Relaxed structures from a DFT study of (2,4-dimethylpentadienyl)(ethylcyclopentadienyl)ruthenium adsorbed on bare Mo(110)

They can include metastable forms and reference structures, such as a clean host or a free molecule. Learned potentials proposed many of the starting structures, and made any amorphous part.

A slab (C14H20Mo64Ru), relaxed in r2SCAN+rVV10 with the first 32 atoms held:
99
Lattice="10.8912 0 0 -3.6304 10.2683 0 0 0 31" pbc="T T F"
Mo 0.908 1.284 5
Mo 3.63 1.284 5
Mo 6.353 1.284 5
Mo 9.076 1.284 5
Mo 0 3.851 5
Mo 2.723 3.851 5
Mo 5.446 3.851 5
Mo 8.168 3.851 5
Mo -0.908 6.418 5
Mo 1.815 6.418 5
Mo 4.538 6.418 5
Mo 7.261 6.418 5
Mo -1.815 8.985 5
Mo 0.908 8.985 5
Mo 3.63 8.985 5
Mo 6.353 8.985 5
Mo 0 0 7.223
Mo 2.723 0 7.223
Mo 5.446 0 7.223
Mo 8.168 0 7.223
Mo -0.908 2.567 7.223
Mo 1.815 2.567 7.223
Mo 4.538 2.567 7.223
Mo 7.261 2.567 7.223
Mo -1.815 5.134 7.223
Mo 0.908 5.134 7.223
Mo 3.63 5.134 7.223
Mo 6.353 5.134 7.223
Mo -2.723 7.701 7.223
Mo 0 7.701 7.223
Mo 2.723 7.701 7.223
Mo 5.446 7.701 7.223
Mo 3.62 1.261 9.437
Mo 0.011 3.842 9.443
Mo 5.441 3.871 9.438
Mo -0.902 6.419 9.45
Mo 0.918 8.97 9.448
Mo 3.628 8.989 9.449
Mo 6.361 9.01 9.427
Mo 0.892 1.292 9.455
Mo 6.333 1.304 9.473
Mo 9.063 1.294 9.453
Mo 2.732 3.82 9.455
Mo 8.146 3.859 9.48
Mo 1.827 6.407 9.45
Mo 4.548 6.395 9.451
Mo 7.269 6.435 9.457
Mo -1.824 8.981 9.455
Mo -0.963 10.209 11.508
Mo 8.139 0.015 11.575
Mo 10.841 0.01 11.585
Mo -0.889 2.562 11.586
Mo -1.761 5.126 11.578
Mo 0.951 5.127 11.578
Mo 3.672 5.164 11.647
Mo 0.019 7.673 11.573
Mo 5.413 7.71 11.579
Mo 8.118 7.702 11.593
Mo 2.65 7.751 11.599
Mo 4.491 2.526 11.673
Mo 1.817 2.577 11.651
Mo 7.247 2.605 11.652
Mo 1.828 10.249 11.654
Mo 6.416 5.153 11.754
H 3.678 6.408 13.307
C 7.904 5.849 13.418
C 4.832 6.337 13.399
C 4.609 1.178 13.451
C 3.287 1.929 13.5
H -1.871 5.68 13.529
H 5.156 7.493 13.455
H 4.519 0.046 13.55
H 2.364 1.291 13.595
H 7.79 6.923 13.716
Ru 5.329 3.924 13.8
H 8.821 3.423 14.332
C 5.455 1.836 14.488
C 7.293 4.942 14.452
C 3.484 2.933 14.586
H 6.412 1.409 14.773
C 4.983 5.852 14.792
H 2.661 3.542 14.943
C 8.292 4.004 15.094
C 6.193 5.316 15.276
H 2.895 5.939 15.311
C 4.639 2.617 15.368
H 9.048 4.576 15.647
C 3.868 6.198 15.736
H 7.807 3.306 15.777
H 3.861 7.28 15.913
H 6.207 5.003 16.316
H 3.977 5.703 16.7
C 4.831 2.789 16.841
H 5.897 2.872 17.076
H 4.352 3.708 17.187
H 4.717 0.664 17.278
H 3.17 1.502 17.392
C 4.239 1.593 17.593
H 4.377 1.701 18.671

A slab (C14H20Mo64Ru), relaxed in r2SCAN+rVV10 with the first 32 atoms held:
99
Lattice="10.8912 0 0 -3.6304 10.2683 0 0 0 31" pbc="T T F"
Mo 0.908 1.284 5
Mo 3.63 1.284 5
Mo 6.353 1.284 5
Mo 9.076 1.284 5
Mo 0 3.851 5
Mo 2.723 3.851 5
Mo 5.446 3.851 5
Mo 8.168 3.851 5
Mo -0.908 6.418 5
Mo 1.815 6.418 5
Mo 4.538 6.418 5
Mo 7.261 6.418 5
Mo -1.815 8.985 5
Mo 0.908 8.985 5
Mo 3.63 8.985 5
Mo 6.353 8.985 5
Mo 0 0 7.223
Mo 2.723 0 7.223
Mo 5.446 0 7.223
Mo 8.168 0 7.223
Mo -0.908 2.567 7.223
Mo 1.815 2.567 7.223
Mo 4.538 2.567 7.223
Mo 7.261 2.567 7.223
Mo -1.815 5.134 7.223
Mo 0.908 5.134 7.223
Mo 3.63 5.134 7.223
Mo 6.353 5.134 7.223
Mo -2.723 7.701 7.223
Mo 0 7.701 7.223
Mo 2.723 7.701 7.223
Mo 5.446 7.701 7.223
Mo 0.895 1.275 9.438
Mo 3.627 1.285 9.445
Mo 6.367 1.281 9.438
Mo 9.073 1.305 9.433
Mo 2.714 3.842 9.44
Mo -1.812 8.98 9.445
Mo 0.923 8.976 9.443
Mo 6.353 9.009 9.44
Mo -0.002 3.85 9.46
Mo 5.426 3.87 9.473
Mo 8.148 3.867 9.454
Mo -0.91 6.418 9.453
Mo 1.831 6.405 9.479
Mo 4.548 6.421 9.486
Mo 7.239 6.43 9.46
Mo 3.648 8.971 9.465
Mo 0.036 0.033 11.536
Mo 5.412 0.029 11.558
Mo 8.161 0.02 11.618
Mo 4.578 2.511 11.576
Mo 7.28 2.548 11.567
Mo -0.916 2.595 11.587
Mo 1.802 2.592 11.584
Mo 9.063 5.148 11.564
Mo 0.847 5.168 11.611
Mo -2.729 7.716 11.582
Mo 0.006 7.707 11.579
Mo -0.877 10.242 11.569
Mo 3.584 5.069 11.705
Mo 6.291 5.134 11.748
Mo 2.723 7.681 11.68
Mo 5.483 7.75 11.657
C 3.272 3.339 13.291
H 6.184 3.947 13.421
H 2.371 2.669 13.527
C 4.624 8.978 13.504
H 4.136 2.696 13.633
H 2.348 8.538 13.606
H 4.571 10.13 13.641
H 1.237 5.569 13.829
C 3.378 8.248 13.94
Ru 4.588 6.347 14.036
H 7.702 8.086 13.96
H 7.158 9.76 14.01
C 6.224 4.894 14.079
C 3.145 4.517 14.211
H 7.249 5.216 14.264
C 5.615 8.381 14.463
C 7.061 8.786 14.526
H 1.075 3.977 14.612
C 1.705 4.869 14.551
C 4.047 4.708 15.32
C 5.462 4.809 15.3
C 3.532 7.755 15.278
H 1.644 5.406 15.501
C 4.915 7.854 15.588
H 2.74 7.442 15.942
C 7.649 8.918 15.925
H -2.215 9.28 15.857
H 3.591 4.926 16.284
H 7.671 7.956 16.442
H 7.028 5.654 16.512
H 5.365 7.565 16.526
H 7.071 9.619 16.53
C 6.188 4.965 16.607
H 6.598 3.995 16.903
H 5.53 5.308 17.408

The free adsorbate (C14H20Ru), relaxed in r2SCAN+rVV10:
35
C14H20Ru
Ru 0.059 0.163 -0.889
C -1.741 -0.995 -0.49
C -0.755 -1.397 0.468
C -0.894 -1.342 1.955
C -1.527 -2.618 2.516
C 0.33 -1.971 -0.264
C 0.02 -1.916 -1.651
C -1.263 -1.317 -1.804
H -2.695 -0.545 -0.255
H 0.09 -1.188 2.406
H -1.504 -0.478 2.228
H -0.92 -3.491 2.271
H -2.52 -2.775 2.092
H -1.624 -2.563 3.602
H 1.238 -2.367 0.167
H 0.658 -2.247 -2.456
H -1.784 -1.157 -2.735
C -0.768 2.067 -1.479
C -0.279 2.152 -0.139
C -1.205 2.491 0.998
C 1.06 1.776 0.181
C 1.98 1.119 -0.692
C 3.195 0.477 -0.078
C 1.692 0.949 -2.08
H -1.849 2.141 -1.574
H -0.238 2.522 -2.303
H -2.219 2.154 0.778
H -1.247 3.576 1.137
H -0.884 2.042 1.939
H 1.315 1.769 1.238
H 3.035 0.211 0.969
H 4.049 1.159 -0.13
H 3.467 -0.425 -0.628
H 1.385 1.778 -2.701
H 2.34 0.245 -2.596

A slab (C14H20Mo64Ru), relaxed in rev-vdW-DF2 with the first 32 atoms held:
99
Lattice="10.9054 0 0 -3.6351 10.2817 0 0 0 31.0403" pbc="T T F"
Mo 0.909 1.286 5.006
Mo 3.635 1.286 5.006
Mo 6.361 1.286 5.006
Mo 9.088 1.286 5.006
Mo 0 3.856 5.006
Mo 2.727 3.856 5.006
Mo 5.453 3.856 5.006
Mo 8.179 3.856 5.006
Mo -0.909 6.426 5.006
Mo 1.817 6.426 5.006
Mo 4.544 6.426 5.006
Mo 7.27 6.426 5.006
Mo -1.817 8.997 5.006
Mo 0.909 8.997 5.006
Mo 3.635 8.997 5.006
Mo 6.361 8.997 5.006
Mo 0 0 7.232
Mo 2.727 0 7.232
Mo 5.453 0 7.232
Mo 8.179 0 7.232
Mo -0.909 2.57 7.232
Mo 1.817 2.57 7.232
Mo 4.544 2.57 7.232
Mo 7.27 2.57 7.232
Mo -1.817 5.141 7.232
Mo 0.909 5.141 7.232
Mo 3.635 5.141 7.232
Mo 6.361 5.141 7.232
Mo -2.727 7.711 7.232
Mo 0 7.711 7.232
Mo 2.727 7.711 7.232
Mo 5.453 7.711 7.232
Mo 3.623 1.264 9.444
Mo 6.366 9.021 9.441
Mo 0.891 1.294 9.466
Mo 6.339 1.307 9.486
Mo 9.073 1.297 9.465
Mo 0.012 3.847 9.454
Mo 2.739 3.827 9.47
Mo 5.446 3.876 9.451
Mo 8.155 3.866 9.49
Mo -0.901 6.427 9.459
Mo 1.831 6.412 9.462
Mo 4.556 6.403 9.463
Mo 7.277 6.441 9.467
Mo -1.829 8.989 9.463
Mo 0.919 8.981 9.457
Mo 3.633 9.002 9.458
Mo -0.966 10.219 11.514
Mo 8.146 0.019 11.591
Mo 10.853 0.014 11.601
Mo -0.892 2.567 11.604
Mo -1.756 5.127 11.588
Mo 0.959 5.132 11.598
Mo 0.013 7.683 11.587
Mo 5.418 7.73 11.59
Mo 8.135 7.718 11.598
Mo 2.649 7.766 11.599
Mo 4.494 2.522 11.691
Mo 1.818 2.587 11.669
Mo 7.256 2.608 11.668
Mo 3.682 5.173 11.672
Mo 1.829 10.268 11.665
Mo 6.431 5.166 11.771
H 3.763 6.415 13.325
C 7.93 5.813 13.445
C 4.92 6.313 13.427
C 4.591 1.163 13.47
C 3.279 1.945 13.52
H -1.843 5.672 13.54
H 5.268 7.468 13.483
H 4.473 0.026 13.564
H 2.34 1.316 13.614
H 7.796 6.89 13.747
Ru 5.36 3.893 13.826
H 8.878 3.36 14.322
C 5.45 1.8 14.515
C 7.35 4.888 14.484
C 3.496 2.942 14.613
H 6.405 1.351 14.802
C 5.053 5.829 14.827
H 2.679 3.57 14.973
C 8.36 3.944 15.103
C 6.253 5.262 15.317
H 2.953 5.968 15.34
C 4.645 2.594 15.402
H 9.135 4.514 15.648
H 7.886 3.236 15.797
C 3.94 6.203 15.77
H 3.959 7.293 15.952
H 6.265 4.946 16.364
H 4.033 5.699 16.741
C 4.832 2.746 16.882
H 5.906 2.809 17.125
H 4.363 3.676 17.24
H 4.678 0.607 17.295
H 3.135 1.48 17.415
C 4.213 1.549 17.621
H 4.352 1.643 18.708

A slab (C14H20Mo64Ru), relaxed in vdW-DF2 with the first 32 atoms held:
99
Lattice="11.1831 0 0 -3.7277 10.5435 0 0 0 31.8308" pbc="T T F"
Mo 0.932 1.318 5.134
Mo 3.727 1.318 5.134
Mo 6.523 1.318 5.134
Mo 9.319 1.318 5.134
Mo 0 3.954 5.134
Mo 2.796 3.954 5.134
Mo 5.592 3.954 5.134
Mo 8.387 3.954 5.134
Mo -0.932 6.59 5.134
Mo 1.864 6.59 5.134
Mo 4.66 6.59 5.134
Mo 7.456 6.59 5.134
Mo -1.864 9.226 5.134
Mo 0.932 9.226 5.134
Mo 3.727 9.226 5.134
Mo 6.523 9.226 5.134
Mo 0 0 7.417
Mo 2.796 0 7.417
Mo 5.592 0 7.417
Mo 8.387 0 7.417
Mo -0.932 2.636 7.417
Mo 1.864 2.636 7.417
Mo 4.66 2.636 7.417
Mo 7.456 2.636 7.417
Mo -1.864 5.272 7.417
Mo 0.932 5.272 7.417
Mo 3.727 5.272 7.417
Mo 6.523 5.272 7.417
Mo -2.796 7.907 7.417
Mo 0 7.907 7.417
Mo 2.796 7.907 7.417
Mo 5.592 7.907 7.417
Mo 0.909 1.332 9.702
Mo 3.719 1.3 9.691
Mo 6.495 1.341 9.739
Mo 9.305 1.327 9.703
Mo 2.82 3.936 9.745
Mo 0.006 3.951 9.704
Mo 5.588 3.977 9.699
Mo 8.373 3.97 9.74
Mo -0.911 6.581 9.7
Mo 1.883 6.575 9.699
Mo 4.68 6.566 9.729
Mo 7.481 6.596 9.701
Mo -1.878 9.216 9.704
Mo 0.945 9.212 9.696
Mo 3.714 9.235 9.693
Mo 6.507 9.234 9.699
Mo -2.809 7.947 11.833
Mo 5.572 7.952 11.847
Mo -0.992 10.466 11.785
Mo 8.362 0.02 11.889
Mo 11.138 0.03 11.896
Mo -0.915 2.625 11.898
Mo 7.449 2.664 11.935
Mo -1.84 5.261 11.934
Mo 0.963 5.252 11.888
Mo 0.035 7.877 11.876
Mo 2.764 7.928 11.874
Mo 4.583 2.593 12.047
Mo 1.858 2.654 11.968
Mo 3.763 5.271 11.972
Mo 1.884 10.536 11.958
Mo 6.613 5.26 12.072
C 4.691 1.202 13.867
H 4.582 0.091 13.957
H 2.457 1.377 14.047
C 3.378 1.983 13.959
C 8.153 5.776 14.038
H 5.864 7.081 14.034
H -1.915 5.737 14.06
Ru 5.486 4.096 14.316
H 7.906 6.819 14.26
H 4.114 6.798 14.359
C 5.119 6.395 14.456
H 9.05 3.225 14.693
C 5.564 1.802 14.922
C 3.596 2.953 15.081
C 7.65 4.847 15.089
H 6.513 1.355 15.192
H 2.778 3.526 15.499
C 8.641 3.777 15.544
C 4.771 2.579 15.82
C 5.411 5.867 15.768
C 6.619 5.163 16.027
H 9.49 4.251 16.055
H 8.186 3.057 16.226
H 3.387 5.879 16.55
C 4.402 6.123 16.876
H 6.692 4.692 17.001
H 4.411 7.188 17.132
C 4.96 2.629 17.32
H 4.829 0.456 17.589
H 6.023 2.678 17.574
H 4.477 3.509 17.747
H 3.28 1.29 17.757
H 4.627 5.562 17.783
C 4.349 1.359 17.972
H 4.48 1.385 19.056
